Relaxed structures: amorphous SiO2/HfO2 with an oxide layer of 50% Nd and 50% Sr

Each slab has the added oxide between SiO2 below and HfO2 above. Learned potentials melted, quenched and relaxed it. DFT then relaxed only its middle, for up to 12 steps.

A slab (Hf24Nd4O106Si24Sr4), relaxed in r2SCAN:
162
Lattice="10.5 0 0 0 10.5 0 0 0 29" pbc="T T F"
O 5.556 5.339 5.167
O 2.915 6.08 5.193
O 3.831 10.454 5.206
O 4.749 7.971 5.287
O 6.627 9.704 5.31
O 1.243 9.675 5.441
O 7.293 3.114 5.719
Si 4.431 6.442 5.672
O 9.223 9.119 5.709
Si 5.069 9.499 5.746
O 1.045 4.351 5.827
O 0.517 7.113 5.825
Si 2.395 0.167 6.004
O 1.891 1.73 6.059
O 9.864 2.401 6.13
Si 1.555 5.878 6.083
Si 6.113 4.17 6.165
Si 0.204 8.68 6.217
Si 7.862 9.688 6.387
Si 0.844 2.901 6.564
O 4.822 3.277 6.637
Si 8.362 2.306 6.696
O 8.015 0.734 6.875
O 4.457 6.346 7.286
O 5.171 9.845 7.345
O 6.718 4.893 7.504
O 2.683 10.059 7.491
O 7.599 8.615 7.602
O 1.917 5.953 7.664
O 0.293 8.938 7.824
Si 4.509 2.993 8.217
O 8.348 3.036 8.167
O 0.941 3.118 8.177
Si 3.371 5.82 8.349
Si 4.021 10.445 8.326
O 3.85 1.557 8.416
Si 7.117 3.914 8.747
O 3.652 4.265 8.766
O 5.895 2.877 9.045
O 8.217 6.791 9.059
Si 7.303 8.145 9.108
O 5.769 7.678 9.311
Si 0.495 9.007 9.43
O 10.129 5.04 9.5
Si 0.456 3.629 9.658
O 10.145 10.335 9.736
O 3.561 6.541 9.775
O 4.325 10.009 9.821
Si 9.428 6.381 10.007
O 1.968 9.117 10.088
O 9.938 2.486 10.181
O 7.325 4.476 10.235
O 10.433 7.644 10.167
O 7.605 9.062 10.385
Si 4.848 7.181 10.523
O 1.646 3.907 10.706
Si 9.854 1.014 10.811
Si 3.292 9.496 10.966
O 8.362 0.783 11.393
O 5.804 6.226 11.495
O 8.687 6.189 11.485
Si 7.247 5.384 11.585
O 4.131 8.215 11.555
O 0.481 0.877 11.914
Si 7.715 9.782 11.918
O 3.015 0.196 11.998
Sr 6.353 2.09 12.245
Si 1.641 4.15 12.372
O 6.325 10.243 12.604
Si 1.56 0.112 12.799
O 0.173 3.574 12.815
O 1.816 5.711 12.833
O 7.22 4.527 12.915
O 8.671 8.951 12.858
O 2.989 3.419 13.031
Sr 10.43 7.331 13.013
O 1.417 9.055 13.053
Sr 4.14 5.675 13.676
O 7.772 1.871 14.167
O 1.528 0.756 14.267
Nd 9.061 3.578 14.34
Sr 6.628 10.395 15.137
Nd 2.539 2.558 15.209
O 3.196 7.293 15.213
O 0.712 4.196 15.489
O 0.475 7.387 15.462
Nd 2.038 9.229 15.454
O 4.19 0.737 15.706
O 3.673 4.55 15.707
Hf 1.791 5.88 15.902
O 8.29 9.824 17.239
O 8.372 5.7 17.35
Nd 9.612 7.755 17.447
O 0.516 9.781 17.399
O 3.093 2.523 17.494
O 5.609 2.517 17.537
O 8.419 2.509 17.454
O 3.125 9.394 17.542
O 5.636 9.434 17.486
O 0.407 2.44 17.622
O 0.541 5.773 17.596
O 5.565 6.046 17.576
O 3.023 6.143 17.584
Hf 4.317 0.775 17.747
Hf 4.327 4.261 17.762
Hf 9.576 0.807 17.95
Hf 9.608 4.166 17.965
Hf 4.349 7.747 17.98
Hf 7.02 5.953 19.01
Hf 6.989 9.524 19.032
Hf 1.772 2.504 19.113
Hf 6.954 2.5 19.054
O 8.003 7.76 19.09
Hf 1.712 9.502 19.11
Hf 1.749 6.048 19.211
O 2.852 0.746 19.253
O 2.896 4.271 19.259
O 8.135 0.76 19.365
O 8.155 4.209 19.387
O 2.916 7.777 19.437
O 5.608 0.736 19.473
O 5.612 4.255 19.48
O 0.379 7.782 19.467
O 0.327 0.704 19.585
O 0.355 4.226 19.594
O 5.568 7.791 19.562
O 1.481 2.499 21.218
O 6.731 2.499 21.216
O 1.483 6 21.22
O 6.732 6.001 21.218
O 1.486 9.494 21.223
O 6.733 9.497 21.219
O 4.205 2.507 21.412
O 9.454 2.498 21.41
O 4.203 6.01 21.414
O 9.455 6.002 21.414
O 4.205 9.505 21.414
O 9.457 9.499 21.413
Hf 0.071 0.75 21.701
Hf 5.32 0.755 21.7
Hf 0.07 4.251 21.701
Hf 5.32 4.258 21.7
Hf 0.074 7.751 21.706
Hf 5.322 7.756 21.702
Hf 2.734 2.506 22.802
Hf 7.982 2.499 22.801
Hf 2.734 6.006 22.806
Hf 7.985 6 22.803
Hf 2.737 9.504 22.807
Hf 7.986 9.499 22.803
O 9.13 0.749 23.225
O 1.439 0.756 23.176
O 3.881 0.757 23.225
O 6.687 0.754 23.175
O 9.13 4.248 23.224
O 1.438 4.256 23.176
O 3.881 4.257 23.226
O 6.688 4.254 23.174
O 1.443 7.75 23.181
O 3.886 7.758 23.233
O 6.693 7.751 23.176
O 9.135 7.751 23.231

A slab (Hf24Nd4O106Si24Sr4), relaxed in r2SCAN:
162
Lattice="10.5 0 0 0 10.5 0 0 0 29" pbc="T T F"
O 7.792 6.409 5.248
O 9.318 0.576 5.362
O 4.4 3.028 5.438
O 6.5 4.325 5.401
O 5.131 6.697 5.356
O 0.735 9.336 5.386
O 9.634 3.344 5.532
O 1.735 3.892 5.623
O 2.828 7.731 5.645
O 7.236 1.981 5.687
O 10.344 5.91 5.739
Si 6.416 5.857 5.823
Si 8.843 1.992 6.022
Si 5.953 2.95 6.003
O 9.013 8.357 6.002
Si 0.259 4.372 6.143
Si 9.833 9.723 6.098
Si 9.035 6.769 6.204
Si 2.049 9.017 6.243
Si 3.193 3.701 6.351
O 2.794 10.474 6.351
Si 3.943 6.858 6.459
O 3.531 5.275 6.832
O 3.059 2.506 7.474
O 6.294 5.914 7.452
O 9.304 1.963 7.591
O 5.747 2.725 7.592
Si 2.815 0.906 7.703
O 4.352 7.884 7.695
O 1.593 8.544 7.726
O 9.842 10.011 7.698
O 0.318 4.396 7.77
O 8.743 6.346 7.776
Si 10.226 0.905 8.425
O 1.346 0.961 8.394
O 3.918 0.04 8.588
Si 7.461 5.685 8.554
O 7.516 4.09 8.871
Si 4.209 8.945 8.918
Si 6.25 2.99 9.134
Si 0.817 4.858 9.232
Si 1.449 8.063 9.24
O 1.121 6.499 9.36
O 2.272 4.221 9.594
O 4.859 3.55 9.775
O 7.01 6.581 9.83
O 2.97 8.356 9.849
O 5.496 8.867 9.908
O 9.974 0.931 10.029
O 0.402 8.992 9.984
O 6.88 1.936 10.135
O 10.311 4.564 10.428
Si 3.52 3.886 10.601
Si 6.39 7.743 10.789
Si 0.396 10.358 10.902
O 3.846 5.335 11.306
O 1.862 0.212 11.422
O 7.482 8.5 11.628
Sr 8.443 3.503 11.719
O 3.014 2.955 11.797
Sr 6.788 0.316 11.942
O 5.243 7.232 11.886
O 6.559 4.998 12.222
Nd 1.207 5.541 12.198
O 9.945 10.018 12.177
Nd 3.356 8.966 12.274
Si 5.104 5.616 12.389
O 1.095 7.936 12.459
O 4.534 0.106 13.136
O 9.874 4.915 13.22
Si 0.291 9.117 13.249
Sr 8.229 6.862 13.446
O 8.092 1.533 13.553
Nd 2.842 1.627 13.66
O 4.358 5.241 13.77
O 1.379 10.101 14.038
O 3.596 7.955 14.286
O 1.619 6.022 14.355
O 9.822 8.661 14.444
O 6.303 7.038 14.809
O 2.12 3.492 14.975
Si 8.21 1.473 15.135
Si 2.544 7.087 15.097
O 4.549 2.498 15.304
Hf 3.822 4.415 15.48
Nd 10.409 4.697 15.498
O 8.347 5.709 15.709
Sr 5.301 8.98 15.738
O 8.898 2.844 15.762
O 6.787 1.096 15.92
O 1.584 8.073 15.924
Hf 0.426 9.813 15.94
O 9.254 0.474 15.983
Si 6.817 6.109 16.038
O 5.837 4.796 16.357
O 3.155 6.219 16.39
O 1.614 0.85 16.487
Hf 5.54 2.283 17
O 6.791 7.274 17.264
O 3.779 3.562 17.633
O 0.432 5.877 17.637
Hf 9.231 2.177 17.727
O 0.516 3.18 17.682
O 3.613 8.616 17.659
O 0.404 8.864 17.767
O 7.315 2.835 17.922
Hf 1.916 7.353 17.894
O 4.349 0.898 17.963
Hf 2.368 1.915 17.977
O 9.535 0.597 18.751
O 8.443 5.73 19.03
O 2.03 0.409 19.226
Hf 0.516 4.628 19.172
O 2.344 5.749 19.208
Hf 7.283 7.365 19.159
Hf 3.828 9.666 19.235
O 5.764 5.672 19.325
Hf 7.264 4.196 19.393
Hf 4.02 4.644 19.429
Hf 0.194 9.766 19.483
O 9.224 3.318 19.618
O 2.111 3.254 19.695
O 2.079 8.434 19.735
O 9.023 8.428 19.748
O 5.569 8.578 19.709
O 5.455 3.164 19.764
O 0.326 1.498 21.369
O 3.823 1.499 21.369
O 7.324 1.5 21.37
O 0.326 6.75 21.361
O 3.826 6.751 21.361
O 7.327 6.75 21.362
O 0.326 4.025 21.559
O 3.823 4.025 21.556
O 7.324 4.026 21.558
O 0.325 9.277 21.558
O 3.831 9.278 21.558
O 7.329 9.279 21.555
Hf 5.573 2.911 21.848
Hf 9.074 2.91 21.85
Hf 2.078 8.162 21.841
Hf 5.579 8.162 21.842
Hf 9.076 8.161 21.844
Hf 2.074 2.908 21.851
Hf 0.327 5.497 22.946
Hf 3.825 5.498 22.944
Hf 7.326 5.498 22.946
Hf 0.326 0.245 22.952
Hf 3.828 0.245 22.951
Hf 7.328 0.246 22.952
O 2.074 1.538 23.327
O 5.571 1.542 23.324
O 9.078 1.54 23.324
O 2.074 6.79 23.314
O 5.576 6.793 23.316
O 9.079 6.791 23.318
O 2.076 4.348 23.376
O 5.574 4.352 23.37
O 9.075 4.35 23.373
O 2.079 9.596 23.371
O 5.581 9.599 23.373
O 9.074 9.597 23.376

A slab (Hf24Nd4O106Si24Sr4), relaxed in r2SCAN:
162
Lattice="10.5 0 0 0 10.5 0 0 0 29" pbc="T T F"
O 3.676 7.601 5.196
O 3.082 10.198 5.329
O 5.307 5.463 5.411
O 2.122 2.226 5.492
O 2.661 4.949 5.486
O 0.123 4.007 5.687
O 5.762 9.239 5.702
Si 3.829 6.07 5.793
O 0.396 0.261 5.92
O 7.866 4.524 5.944
O 7.292 7.121 5.936
Si 4.127 9.036 5.874
O 8.884 2.026 6.045
Si 1.704 3.715 6.049
O 8.358 9.813 5.999
Si 1.979 0.696 6.068
Si 6.698 5.622 6.291
Si 9.169 3.607 6.369
Si 7.172 8.71 6.368
Si 9.377 0.523 6.497
O 3.804 6.419 7.375
O 4.008 9.13 7.491
O 2.336 0.606 7.663
O 1.901 3.538 7.651
O 6.119 5.39 7.843
O 9.402 3.874 7.954
O 7.287 8.563 8.002
O 9.405 0.626 8.124
O 8.967 6.445 8.238
Si 3.455 10.267 8.486
Si 4.685 5.792 8.566
Si 9.754 5.168 8.859
O 0.86 5.498 8.912
Si 8.414 7.812 8.913
O 4.608 0.813 9.009
Si 2.071 4.369 9.023
O 9.771 8.701 9.02
O 3.668 4.646 9.089
Si 9.694 10.261 9.457
O 6.383 3.011 9.71
O 2.779 9.536 9.741
O 5.058 6.638 9.842
Si 5.319 1.798 10.154
O 8.896 4.703 10.223
O 0.5 0.241 10.295
O 7.744 7.499 10.354
O 8.406 10.297 10.414
O 1.889 3.782 10.539
Si 7.63 3.61 10.708
O 8.546 2.275 10.929
O 4.111 2.433 11.019
Si 1.795 9.935 10.965
O 6.2 0.917 11.223
Si 4.536 6.394 11.359
O 3.146 7.15 11.42
Si 7.821 0.881 11.456
Si 3.164 3.596 11.616
O 1.125 8.625 11.675
O 4.206 4.864 11.847
Si 7.273 7.578 11.899
O 2.461 0.348 12.079
O 7.038 4.128 12.081
O 5.784 6.957 12.199
Sr 10.192 4.987 12.523
Si 2.105 7.657 12.586
O 8.308 6.614 12.743
O 7.398 8.96 12.654
O 8.37 0.778 12.942
Sr 0.353 1.302 12.963
O 2.454 3.314 13.002
O 1.356 6.443 13.289
O 2.993 8.459 13.652
Nd 3.86 0.109 14.089
O 10.499 3.366 14.208
Nd 5.887 4.013 14.209
Hf 8.431 9.728 14.301
Si 8.21 6.66 14.379
O 10.18 10.38 14.689
O 8.533 5.173 14.793
O 2.196 1.386 14.904
O 6.749 7.127 14.936
O 9.253 7.768 14.933
O 5.162 1.948 14.954
O 7.573 2.781 15.021
Hf 1.913 3.283 15.058
O 7.003 10.207 15.498
O 3.436 4.483 15.606
Sr 2.814 6.974 15.557
Hf 9.232 3.554 15.874
O 3.637 9.528 16.084
Hf 6.641 1.476 16.285
O 0.534 5.616 16.258
O 6.03 5.149 16.366
Si 6.485 6.696 16.534
O 0.55 2.957 16.61
Sr 1.019 0.114 16.684
Hf 10.014 7.323 16.911
O 8.601 1.887 17.092
O 5.287 7.516 17.232
O 7.951 6.762 17.29
O 1.453 8.086 17.305
O 9.503 9.181 17.434
O 5.917 2.715 17.783
Nd 4.329 4.368 17.824
O 9.229 4.257 17.924
Hf 4.378 9.397 17.867
O 2.448 3.093 17.98
Hf 0.887 4.543 18.012
O 5.795 0.228 18.063
O 2.946 0.282 18.48
O 2.516 5.745 18.46
O 10.434 6.394 18.777
O 0.157 0.929 19.033
Hf 9.175 2.413 18.971
Hf 1.9 7.533 19.175
Hf 9.189 9.746 19.302
Hf 2.189 1.779 19.428
O 7.916 0.861 19.506
Hf 6.015 1.724 19.478
O 3.686 8.354 19.53
Nd 8.322 5.997 19.553
O 7.463 3.346 19.844
O 0.493 3.359 19.758
O 7.83 8.348 19.804
O 4.119 2.636 19.87
O 0.425 8.72 19.885
O 5.754 10.048 21.446
O 9.245 10.047 21.448
O 2.256 4.797 21.456
O 5.758 4.799 21.458
O 9.247 4.798 21.46
O 2.254 10.045 21.452
O 2.258 2.268 21.645
O 5.755 2.271 21.65
O 9.254 2.271 21.648
O 2.257 7.518 21.647
O 9.256 7.517 21.648
O 5.76 7.517 21.651
Hf 0.507 3.384 21.937
Hf 4.007 3.384 21.938
Hf 7.505 3.388 21.941
Hf 0.506 8.633 21.933
Hf 4.009 8.632 21.931
Hf 7.506 8.634 21.932
Hf 2.256 0.795 23.035
Hf 5.755 0.793 23.035
Hf 9.253 0.797 23.034
Hf 2.257 6.047 23.039
Hf 5.758 6.047 23.044
Hf 9.256 6.048 23.044
O 4.007 4.75 23.413
O 0.508 4.75 23.411
O 7.504 4.751 23.422
O 0.499 10 23.404
O 4.008 9.998 23.404
O 7.501 10.001 23.406
O 0.507 1.941 23.457
O 4.004 1.94 23.464
O 7.504 1.943 23.464
O 0.507 7.193 23.462
O 4.007 7.192 23.462
O 7.509 7.196 23.466

A slab (Hf24Nd4O106Si24Sr4), relaxed in r2SCAN:
162
Lattice="10.5 0 0 0 10.5 0 0 0 29" pbc="T T F"
O 2.317 4.683 5.09
O 4.77 3.497 5.283
O 10.159 4.002 5.252
O 4.715 6.122 5.36
O 7.372 3.883 5.642
Si 3.841 4.795 5.682
O 1.594 2.268 5.864
Si 1.159 3.825 5.878
O 6.919 7.622 5.894
O 6.469 1.469 6.115
O 2.811 0.039 6.236
Si 6.066 3.047 6.166
Si 8.874 3.632 6.204
O 8.157 9.908 6.237
Si 5.41 7.195 6.37
O 4.389 8.449 6.438
O 8.982 2.022 6.497
O 9.612 7.793 6.651
Si 7.846 0.887 6.793
Si 8.081 8.376 6.778
Si 2.26 1.358 7.012
Si 3.17 9.232 7.129
O 3.602 4.779 7.281
O 1.856 8.238 7.296
O 1.033 4.197 7.465
O 8.996 4.578 7.526
O 5.712 3.369 7.738
O 3.384 2.216 7.825
Si 0.318 7.854 7.771
O 5.585 6.609 7.885
O 1.217 0.791 8.115
Si 4.162 3.597 8.224
O 7.567 8.204 8.337
O 7.768 0.681 8.378
Si 10.361 4.846 8.379
O 0.245 6.421 8.545
O 3.718 9.927 8.506
O 10.392 9.069 8.748
Si 6.307 7.495 9.087
Si 0.52 10.477 9.34
O 5.684 0.876 9.713
O 10.142 3.951 9.709
O 3.964 3.766 9.779
O 5.411 8.654 9.815
Si 4.677 10.099 9.815
Si 7.299 0.965 9.856
O 10.064 1.165 9.888
O 6.717 6.555 10.328
O 7.92 2.382 10.4
Si 9.568 2.604 10.468
O 1.339 9.92 10.637
O 7.82 10.181 10.68
Si 3.616 3.501 11.317
O 4.041 10.48 11.295
O 2.621 2.212 11.826
O 3.115 4.862 11.87
O 4.913 2.652 11.971
O 10.084 2.789 11.954
Si 6.79 6.724 11.966
O 9.797 9.032 12.127
Si 8.25 9.513 12.066
Si 0.936 9.418 12.164
Si 3.972 1.249 12.333
O 7.327 8.221 12.338
O 7.84 5.604 12.488
O 1.602 8.013 12.639
O 5.402 6.444 12.749
O 7.888 0.134 13.16
O 1.123 0.193 13.154
Hf 0.904 2.315 13.367
Nd 3.139 6.357 13.425
Sr 9.98 6.358 13.408
Nd 6.397 4.153 13.586
O 1.178 4.339 13.799
O 4.08 0.962 13.869
Si 8.287 1.099 14.396
O 9.741 1.818 14.379
O 7.155 2.245 14.594
O 4.365 4.41 14.722
O 8.639 7.465 15.076
O 1.683 2.281 15.35
O 6.716 5.284 15.602
O 1.89 6.289 15.566
O 8.411 0.164 15.701
O 9.724 4.775 15.74
Sr 6.711 8.979 15.778
Sr 0.45 10.371 15.791
Hf 1.186 4.274 15.853
Nd 4.051 1.954 16.035
O 2.292 8.907 15.973
Hf 8.431 6.155 16.439
Hf 4.888 5.134 16.485
Si 2.561 7.465 16.548
O 4.194 7.07 16.578
O 3.015 4.134 16.914
O 5.542 0.41 17.01
Sr 8.067 2.352 16.984
O 5.738 3.435 17.314
O 6.957 7.222 17.579
O 9.661 7.124 17.808
O 0.655 3.89 17.938
O 2.161 7.257 18.119
O 0.5 0.356 18.274
O 3.342 1.887 18.312
O 8.094 4.366 18.385
O 7.832 0.299 18.455
Hf 5.833 0.282 18.928
Hf 2.535 3.785 18.907
O 4.325 4.962 18.934
O 4.005 9.794 19.125
Hf 6.209 4.044 19.187
Hf 2.282 0.424 19.314
Hf 0.456 7.353 19.324
Hf 7.945 7.388 19.347
Nd 4.342 7.473 19.442
Hf 9.865 4.138 19.525
Hf 9.418 0.316 19.564
O 9.265 2.285 19.724
O 6.171 2.138 19.841
O 9.374 8.779 19.761
O 6.419 8.92 19.832
O 1.345 5.44 19.888
O 1.531 2.265 19.983
O 6.484 5.937 19.957
O 9.381 6.029 20.013
O 1.453 9.097 19.971
O 2.743 0.419 21.524
O 7.994 0.412 21.532
O 2.741 3.92 21.528
O 7.992 3.917 21.532
O 2.736 7.427 21.526
O 7.989 7.416 21.53
O 0.217 0.419 21.719
O 5.468 0.418 21.725
O 0.216 3.92 21.72
O 5.468 3.919 21.726
O 0.212 7.421 21.72
O 5.463 7.419 21.723
Hf 1.333 2.17 22.009
Hf 6.583 2.168 22.018
Hf 1.33 5.672 22.011
Hf 6.58 5.67 22.016
Hf 1.332 9.17 22.008
Hf 6.582 9.168 22.016
Hf 3.996 0.417 23.11
Hf 9.251 0.416 23.112
Hf 3.996 3.918 23.113
Hf 9.248 3.917 23.113
Hf 3.993 7.42 23.111
Hf 9.246 7.418 23.112
O 2.704 2.171 23.481
O 5.145 2.168 23.538
O 7.957 2.17 23.487
O 10.397 2.167 23.533
O 2.701 5.674 23.482
O 5.141 5.669 23.538
O 7.954 5.67 23.486
O 10.395 5.669 23.535
O 2.704 9.175 23.482
O 5.144 9.166 23.538
O 7.954 9.167 23.488
O 10.397 9.169 23.535

A slab (Hf24Nd4O106Si24Sr4), relaxed in r2SCAN:
162
Lattice="10.5 0 0 0 10.5 0 0 0 29" pbc="T T F"
O 1.498 8.148 5.117
O 4.139 8.991 5.247
O 9.318 9.075 5.219
O 3.448 6.298 5.537
O 6.758 9.815 5.486
Si 2.994 7.885 5.72
Si 0.307 8.926 5.908
O 0.81 10.486 6.011
Si 8.231 9.89 6.145
Si 5.265 9.789 6.173
O 5.073 0.924 6.347
O 8.931 0.849 6.536
O 4.364 3.748 6.577
O 0.397 2.699 6.789
Si 3.603 5.219 6.797
Si 0.012 1.104 6.899
Si 4.455 2.186 7.184
O 2.082 4.79 7.228
O 2.825 8.132 7.327
O 10.45 8.149 7.326
O 2.952 1.601 7.382
O 5.263 8.869 7.55
O 8.076 9.159 7.578
Si 1.056 3.74 7.898
O 4.382 6.175 7.905
O 8.307 6.559 7.997
Si 4.171 7.804 8.186
Si 9.045 8.014 8.156
O 0.596 0.721 8.398
O 5.297 2.321 8.583
Si 2.056 1.378 8.716
O 6.665 4.502 8.698
O 10.365 4.466 8.704
O 1.816 2.924 9.105
Si 7.559 5.731 9.235
O 2.916 0.406 9.674
Si 5.762 3.469 9.7
O 4.313 8.217 9.696
O 9.329 8.412 9.694
O 1.402 8.735 9.938
Sr 6.764 9.605 9.872
O 6.657 6.773 10.121
Si 10.169 4.949 10.268
O 8.574 5.177 10.341
O 0.335 6.427 10.429
O 4.6 4.314 10.505
Si 0.135 8.003 10.672
Si 2.156 9.938 10.731
O 6.533 2.603 10.802
Si 3.956 7.794 11.225
O 0.141 3.87 11.336
O 3.237 6.379 11.27
O 1.098 0.384 11.473
O 6.119 0.128 11.714
Si 6.829 7.15 11.748
O 3.172 9.118 11.733
Si 3.783 4.903 11.826
O 7.82 8.363 11.788
Si 5.99 1.692 12.142
O 5.327 7.792 12.051
O 0.119 8.599 12.189
O 2.485 4.11 12.313
O 4.499 2.079 12.559
Si 0.879 4.238 12.787
O 7.042 5.992 12.836
Si 0.5 10.156 12.854
O 4.613 5.271 13.173
O 0.339 5.684 13.168
O 7.152 1.811 13.264
O 9.699 0.298 13.433
Nd 7.694 9.877 13.552
O 1.77 10.156 13.804
O 0.793 3.101 13.933
Si 5.919 5.84 14.055
Nd 2.84 1.737 14.219
Sr 3.855 8.87 14.462
O 5.627 7.205 14.853
Nd 10.466 6.944 15.003
O 6.211 4.743 15.145
O 8.395 8.166 15.157
O 6.179 9.979 15.218
Nd 7.224 2.766 15.297
O 4.861 2.289 15.55
O 2.074 7.758 15.457
O 1.343 5.198 15.69
O 3.341 0.209 15.902
Sr 3.775 4.567 16.029
Hf 0.374 3.646 16.131
O 8.954 3.982 16.052
O 1.728 2.175 16.332
Hf 6.876 8.195 16.496
Hf 5.229 0.602 16.626
Si 2.201 7.559 17.056
O 7.016 1.465 17.262
O 5.126 9.054 17.328
O 3.327 6.463 17.465
O 0.643 7.238 17.548
Hf 2.164 0.69 17.627
O 2.549 8.986 17.77
O 7.297 6.847 17.938
O 7.713 9.392 17.959
O 0.393 10.42 17.966
O 0.493 4.148 18.104
O 4.079 3.954 18.223
O 4.167 0.795 18.43
Sr 7.508 4.214 18.779
Hf 7.609 0.766 19.175
O 2.098 2.058 19.211
O 9.13 2.079 19.212
Hf 4.22 9.155 19.186
Hf 0.537 5.953 19.336
Hf 0.591 8.986 19.297
Hf 3.893 5.837 19.396
O 5.117 7.434 19.515
Hf 7.666 8.105 19.515
O 6.155 2.141 19.623
Hf 4.266 2.622 19.641
O 9.594 7.41 19.59
Hf 0.342 2.884 19.707
O 2.053 7.26 19.683
O 6.072 9.828 19.942
O 9.572 4.625 20.042
O 2.165 4.679 20.032
O 5.47 4.682 20.047
O 9.106 9.829 19.998
O 2.3 9.9 19.995
O 0.522 0.886 21.598
O 4.007 0.878 21.592
O 7.527 0.88 21.597
O 0.524 6.135 21.592
O 4.023 6.131 21.596
O 7.505 6.134 21.597
O 0.517 3.612 21.795
O 4.016 3.602 21.779
O 7.512 3.608 21.785
O 0.522 8.858 21.785
O 4.02 8.854 21.787
O 7.524 8.858 21.795
Hf 2.27 4.725 22.076
Hf 5.762 4.727 22.08
Hf 9.264 4.723 22.078
Hf 2.271 9.976 22.078
Hf 5.77 9.969 22.076
Hf 9.274 9.977 22.084
Hf 0.518 2.139 23.181
Hf 4.014 2.138 23.173
Hf 7.515 2.141 23.175
Hf 0.522 7.391 23.175
Hf 4.019 7.387 23.18
Hf 7.518 7.387 23.181
O 5.765 0.847 23.54
O 2.272 6.098 23.547
O 9.267 6.098 23.544
O 2.266 0.847 23.553
O 9.272 0.849 23.555
O 2.272 3.289 23.604
O 5.762 3.288 23.604
O 9.26 3.288 23.603
O 5.764 6.095 23.558
O 2.269 8.54 23.605
O 5.769 8.537 23.607
O 9.274 8.537 23.607

A slab (Hf24Nd4O106Si24Sr4), relaxed in r2SCAN:
162
Lattice="10.5 0 0 0 10.5 0 0 0 30" pbc="T T F"
O 9.98 6.447 5.494
O 8.835 9.25 5.515
O 1.002 4.284 5.84
O 8.344 1.584 5.921
Si 9.176 7.733 6.133
O 8.813 4.104 6.236
O 4.013 0.08 6.296
O 3.7 4.014 6.258
Si 10.143 5.045 6.335
O 7.734 7.048 6.325
O 5.351 8.254 6.288
Si 8.335 0.041 6.444
O 2.123 1.965 6.361
O 6.27 3.27 6.506
Si 2.203 3.553 6.666
O 1.362 9.98 6.72
Si 7.845 2.907 6.757
O 6.756 10.362 6.783
Si 2.582 0.539 6.948
O 5.545 5.747 6.876
Si 5.262 9.753 6.912
Si 6.294 7.138 7.006
Si 5.084 4.227 7.074
O 10.095 8.07 7.429
O 9.394 0.018 7.699
Si 0.196 9.522 7.785
O 10.331 5.324 7.937
O 1.98 3.914 8.254
O 7.871 2.614 8.372
O 2.798 0.661 8.547
O 4.989 9.603 8.499
O 4.756 4.007 8.643
O 6.611 7.559 8.553
Si 0.583 4.335 8.983
O 10.26 2.956 9.156
O 0.914 9.46 9.233
Si 4.166 0.264 9.397
O 5.139 1.578 9.569
Si 8.813 2.379 9.662
Si 4.812 3.134 10.002
O 7.948 5.818 10.039
Si 7.24 7.302 9.98
O 8.525 0.868 10.262
O 0.935 5.066 10.351
O 8.191 8.574 10.45
O 6.05 3.89 10.797
O 3.635 10.221 10.793
O 3.535 3.175 10.932
O 8.539 3.388 10.932
Si 7.469 4.582 11.018
O 6.031 7.087 11.075
Nd 1.788 8.97 11.119
Si 8.151 10.069 11.178
O 2.801 6.584 11.64
Si 1.279 5.764 11.771
O 0.369 7.082 11.918
O 6.665 10.042 11.878
O 9.285 10.062 12.369
Nd 2.149 2.406 12.475
O 7.396 5.353 12.512
Si 6.248 6.502 12.577
O 4.373 8.53 12.739
O 1.343 0.02 12.799
O 1.312 4.596 12.881
Si 3.639 7.069 12.953
Si 5.857 9.24 13.066
O 4.853 6.021 13.248
O 6.774 7.835 13.394
Si 10.376 0.258 13.499
Sr 9.266 7.633 13.507
O 10.297 1.834 13.799
O 2.555 7.363 14.09
O 3.11 2.322 14.394
O 5.714 10.13 14.35
O 10.128 9.7 14.723
O 0.06 6.249 14.832
Sr 3.353 10.473 15.18
Nd 0.256 3.841 15.275
Si 1.533 6.754 15.251
Sr 6.898 1.072 15.892
O 2.252 5.451 15.874
O 6.091 3.605 16.119
O 8.698 3.97 16.185
Nd 3.757 3.539 16.299
O 1.383 8.024 16.25
O 1.561 0.314 16.724
Hf 0.071 9.616 16.793
O 4.74 1.072 16.866
O 1.583 2.958 16.861
O 8.984 0.359 16.978
Si 7.352 3.954 17.025
O 7.089 5.284 18.021
O 7.402 2.794 18.247
Sr 1.854 6.493 18.222
O 3.928 5.144 18.28
O 9.983 8.088 18.266
Hf 1.636 1.618 18.357
O 3.927 7.869 18.435
O 3.523 2.617 18.549
O 10.271 5.32 18.458
O 6.995 7.754 18.598
O 6.847 0.259 18.661
O 10.29 2.543 18.664
O 0.258 0.029 18.903
Hf 4.897 1.059 18.863
Hf 8.793 1.127 18.868
Hf 5.332 6.485 18.876
Hf 8.722 6.465 18.856
O 3.057 0.119 19.098
Hf 0.045 3.976 20.039
Hf 3.517 3.961 20.046
Hf 7.028 3.753 20.135
Hf 3.552 8.944 20.064
Hf 10.342 8.977 20.101
Hf 6.919 9.187 20.061
O 1.817 4.998 20.157
O 5.404 5.02 20.308
O 8.607 5.013 20.301
O 8.685 10.182 20.322
O 5.318 2.443 20.431
O 1.716 2.477 20.445
O 1.687 8.083 20.411
O 5.174 10.147 20.373
O 8.792 7.639 20.545
O 8.577 2.405 20.579
O 5.254 7.649 20.579
O 3.469 3.605 22.188
O 6.974 3.609 22.191
O 10.471 3.606 22.185
O 3.484 8.858 22.196
O 6.98 8.86 22.201
O 10.476 8.855 22.198
O 3.475 1.082 22.386
O 6.976 1.086 22.392
O 10.476 1.081 22.379
O 3.475 6.335 22.383
O 6.975 6.336 22.39
O 10.476 6.334 22.384
Hf 1.725 2.2 22.67
Hf 5.225 2.2 22.677
Hf 8.727 2.201 22.673
Hf 1.726 7.451 22.678
Hf 5.227 7.452 22.682
Hf 8.727 7.454 22.683
Hf 3.472 4.865 23.77
Hf 6.974 4.866 23.774
Hf 10.473 4.864 23.768
Hf 3.477 10.117 23.777
Hf 6.977 10.118 23.782
Hf 10.478 10.119 23.775
O 1.722 3.575 24.138
O 5.223 3.575 24.144
O 8.725 3.576 24.142
O 1.729 8.826 24.147
O 1.724 0.768 24.201
O 5.224 0.768 24.206
O 8.731 0.769 24.203
O 1.724 6.015 24.199
O 5.221 6.014 24.205
O 8.726 6.016 24.203
O 5.228 8.828 24.152
O 8.727 8.827 24.155
